Relaxed crystal structures

BiCoTeO6 (P-31c), relaxed in r2SCAN+U:
{"group": "P-31c", "cell": {"a": 5.06, "c": 10.075}, "sites": [["Bi", "2b", 0, 0, 0], ["Co", "2c", "1/3", "2/3", 0.25], ["Te", "2d", "2/3", "1/3", 0.25], ["O", "12i", 0.0029, 0.3726, 0.1442]]}

CoAuO2 (R-3m), relaxed in r2SCAN+U:
{"group": "R-3m", "cell": {"a": 2.891, "c": 18.217}, "sites": [["Au", "3a", 0, 0, 0], ["Co", "3b", 0, 0, 0.5], ["O", "6c", 0, 0, 0.1145]]}

CuCo2AuO4 (R-3m), relaxed in r2SCAN+U:
{"group": "R-3m", "cell": {"a": 2.867, "c": 35.107}, "sites": [["Au", "3a", 0, 0, 0], ["Cu", "3b", 0, 0, 0.5], ["Co", "6c", 0, 0, 0.2464], ["O", "6c", 0, 0, 0.0596], ["O", "6c", 0, 0, 0.4477]]}

HgCo2O4 (Fd-3m), relaxed in r2SCAN+U:
{"group": "Fd-3m", "origin": 2, "cell": {"a": 8.423}, "sites": [["Hg", "8a", 0.125, 0.125, 0.125], ["Co", "16d", 0.5, 0.5, 0.5], ["O", "32e", 0.2727, 0.2727, 0.2727]]}

Co2AuO4H (R-3m), relaxed in r2SCAN+U:
{"group": "R-3m", "cell": {"a": 2.873, "c": 31.178}, "sites": [["Au", "3a", 0, 0, 0], ["H", "3b", 0, 0, 0.5], ["Co", "6c", 0, 0, 0.2356], ["O", "6c", 0, 0, 0.067], ["O", "6c", 0, 0, 0.4615]]}

CoTaO4 (I41md), no spin, relaxed in r2SCAN+U:
{"group": "I4_1md", "cell": {"a": 6.479, "c": 5.876}, "sites": [["Co", "4a", 0, 0, 0], ["Ta", "4a", 0, 0, 0.5108], ["O", "8b", 0, 0.2966, -0.0022], ["O", "8b", 0, 0.3063, 0.49]]}

AgCoO2 (P63/mmc), relaxed in r2SCAN+U:
{"group": "P6_3/mmc", "cell": {"a": 2.867, "c": 36.762}, "sites": [["Ag", "2b", 0, 0, 0.25], ["Ag", "4f", "1/3", "2/3", 0.0833], ["Co", "2a", 0, 0, 0], ["Co", "4f", "1/3", "2/3", 0.8333], ["O", "4e", 0, 0, 0.1928], ["O", "4f", "1/3", "2/3", 0.1405], ["O", "4f", "1/3", "2/3", 0.0261]]}

AgCoO2 (R-3m), relaxed in r2SCAN+U:
{"group": "R-3m", "cell": {"a": 2.847, "c": 17.653}, "sites": [["Ag", "3a", 0, 0, 0], ["Co", "3b", 0, 0, 0.5], ["O", "6c", 0, 0, 0.2228]]}

KCoO2 (R-3m), no spin, relaxed in r2SCAN+U:
{"group": "R-3m", "cell": {"a": 2.955, "c": 17.476}, "sites": [["K", "3a", 0, 0, 0], ["Co", "3b", 0, 0, 0.5], ["O", "6c", 0, 0, 0.2216]]}
